Relaxed structures: Ti3VAl2C2

In Ti3VAl2C2, every Ti atom was replaced by Cr or Hf. Each began in the structure of Ti3VAl2C2, and the atoms and the lattice relaxed within its symmetry.

Ti3VAl2C2 (P3m1), relaxed in HSE12 (our DFT code):
{"group": "P3m1", "cell": {"a": 2.981, "c": 13.525}, "sites": [["Al", "1a", 0, 0, 0.6706], ["Al", "1b", "1/3", "2/3", 0.1623], ["C", "1c", "2/3", "1/3", 0.4159], ["C", "1c", "2/3", "1/3", 0.9057], ["Ti", "1a", 0, 0, 0.3311], ["Ti", "1a", 0, 0, 0.9934], ["Ti", "1b", "1/3", "2/3", 0.5018], ["V", "1b", "1/3", "2/3", 0.8266]]}

Hf3VAl2C2 (P3m1), relaxed in OFR2 (VASP):
{"group": "P3m1", "cell": {"a": 3.168, "c": 13.958}, "sites": [["Al", "1a", 0, 0, 0.6772], ["Al", "1b", "1/3", "2/3", 0.1593], ["C", "1c", "2/3", "1/3", 0.4179], ["C", "1c", "2/3", "1/3", 0.8985], ["Hf", "1a", 0, 0, 0.3273], ["Hf", "1a", 0, 0, 0.9915], ["Hf", "1b", "1/3", "2/3", 0.5101], ["V", "1b", "1/3", "2/3", 0.8256]]}

Hf3VAl2C2 (P3m1), relaxed in HSE12 (our DFT code):
{"group": "P3m1", "cell": {"a": 3.171, "c": 14.016}, "sites": [["Al", "1a", 0, 0, 0.6786], ["Al", "1b", "1/3", "2/3", 0.1594], ["C", "1c", "2/3", "1/3", 0.4182], ["C", "1c", "2/3", "1/3", 0.8967], ["Hf", "1a", 0, 0, 0.3284], ["Hf", "1a", 0, 0, 0.9904], ["Hf", "1b", "1/3", "2/3", 0.5103], ["V", "1b", "1/3", "2/3", 0.8256]]}

Hf3VAl2C2 (P3m1), relaxed in HSE06 (our DFT code):
{"group": "P3m1", "cell": {"a": 3.177, "c": 14.015}, "sites": [["Al", "1a", 0, 0, 0.6784], ["Al", "1b", "1/3", "2/3", 0.1592], ["C", "1c", "2/3", "1/3", 0.4181], ["C", "1c", "2/3", "1/3", 0.8972], ["Hf", "1a", 0, 0, 0.3283], ["Hf", "1a", 0, 0, 0.9901], ["Hf", "1b", "1/3", "2/3", 0.5101], ["V", "1b", "1/3", "2/3", 0.8261]]}
